Relaxed crystal structures

RbPdBr3 (Pm-3m), relaxed in r2SCAN:
{"group": "Pm-3m", "cell": {"a": 5.224}, "sites": [["Rb", "1a", 0, 0, 0], ["Pd", "1b", 0.5, 0.5, 0.5], ["Br", "3c", 0, 0.5, 0.5]]}

RbPd2Pb (R-3m), relaxed in r2SCAN:
{"group": "R-3m", "cell": {"a": 4.7, "c": 18.515}, "sites": [["Rb", "3a", 0, 0, 0], ["Pb", "3b", 0, 0, 0.5], ["Pd", "6c", 0, 0, 0.1847]]}

RbPd2Tl (R-3m), relaxed in r2SCAN:
{"group": "R-3m", "cell": {"a": 4.715, "c": 18.257}, "sites": [["Rb", "3a", 0, 0, 0], ["Tl", "3b", 0, 0, 0.5], ["Pd", "6c", 0, 0, 0.1806]]}

RbPd2Tl2 (I4/mmm), relaxed in r2SCAN:
{"group": "I4/mmm", "cell": {"a": 4.904, "c": 10.974}, "sites": [["Rb", "2a", 0, 0, 0], ["Tl", "4d", 0, 0.5, 0.25], ["Pd", "4e", 0, 0, 0.3775]]}

RbPd3Tl (R-3m), relaxed in r2SCAN:
{"group": "R-3m", "cell": {"a": 5.412, "c": 18.325}, "sites": [["Rb", "3a", 0, 0, 0], ["Tl", "3b", 0, 0, 0.5], ["Pd", "9d", 0.5, 0, 0.5]]}

Rb3Pd8Tl4 (R-3m), no spin, relaxed in r2SCAN:
{"group": "R-3m", "cell": {"a": 9.415, "c": 18.503}, "sites": [["Rb", "9e", 0.5, 0, 0], ["Tl", "3b", 0, 0, 0.5], ["Tl", "9d", 0.5, 0, 0.5], ["Pd", "6c", 0, 0, 0.178], ["Pd", "18h", 0.4998, 0.5002, 0.1764]]}

RbPd2Bi (R-3m), relaxed in r2SCAN:
{"group": "R-3m", "cell": {"a": 4.712, "c": 18.436}, "sites": [["Rb", "3a", 0, 0, 0], ["Bi", "3b", 0, 0, 0.5], ["Pd", "6c", 0, 0, 0.1866]]}

RbPd2Tl (Cmmm), relaxed in r2SCAN:
{"group": "Cmmm", "cell": {"a": 4.776, "b": 8.174, "c": 6.259}, "sites": [["Tl", "2a", 0, 0, 0], ["Pd", "4i", 0, 0.3324, 0], ["Rb", "2c", 0.5, 0, 0.5]]}

RbSrPd4Tl2 (P2/m), relaxed in r2SCAN:
{"group": "P2/m", "cell": {"a": 8.229, "b": 4.664, "c": 6.261, "beta": 117.95}, "sites": [["Rb", "1a", 0, 0, 0], ["Sr", "1e", 0.5, 0.5, 0], ["Tl", "1g", 0.5, 0, 0.5], ["Tl", "1f", 0, 0.5, 0.5], ["Pd", "2m", 0.2027, 0, 0.5986], ["Pd", "2n", 0.6823, 0.5, 0.5399]]}

SrPd2Tl (R-3m), no spin, relaxed in r2SCAN:
{"group": "R-3m", "cell": {"a": 4.702, "c": 15.224}, "sites": [["Sr", "3a", 0, 0, 0], ["Tl", "3b", 0, 0, 0.5], ["Pd", "6c", 0, 0, 0.1996]]}

RbCaPd4Tl2 (P2/m), relaxed in r2SCAN:
{"group": "P2/m", "cell": {"a": 8.27, "b": 4.625, "c": 6.232, "beta": 120.41}, "sites": [["Rb", "1a", 0, 0, 0], ["Ca", "1e", 0.5, 0.5, 0], ["Tl", "1g", 0.5, 0, 0.5], ["Tl", "1f", 0, 0.5, 0.5], ["Pd", "2m", 0.2124, 0, 0.6196], ["Pd", "2n", 0.6766, 0.5, 0.5191]]}

RbSrPd4Tl2 (C2/c), relaxed in r2SCAN:
{"group": "C2/c", "cell": {"a": 12.258, "b": 9.434, "c": 8.128, "beta": 115.63}, "sites": [["Rb", "4e", 0, 0.1112, 0.25], ["Sr", "4e", 0, 0.6162, 0.25], ["Tl", "8f", 0.2615, 0.1274, 0.7538], ["Pd", "8f", 0.3005, 0.1243, 0.4462], ["Pd", "8f", 0.2692, 0.6236, 0.4312]]}

Rb3Sr2Pd10Tl5 (C2/m), relaxed in r2SCAN:
{"group": "C2/m", "cell": {"a": 34.946, "b": 4.697, "c": 7.737, "beta": 121.81}, "sites": [["Rb", "2a", 0, 0, 0], ["Rb", "4i", 0.2019, 0, 0.2234], ["Sr", "4i", 0.4014, 0, 0.3906], ["Tl", "2c", 0, 0, 0.5], ["Tl", "4i", 0.1945, 0, 0.7123], ["Tl", "4i", 0.4004, 0, 0.8975], ["Pd", "4i", 0.0785, 0, 0.8819], ["Pd", "4i", 0.3325, 0, 0.4997], ["Pd", "4i", 0.5277, 0, 0.7109], ["Pd", "4i", 0.7245, 0, 0.9208], ["Pd", "4i", 0.8805, 0, 0.6781]]}
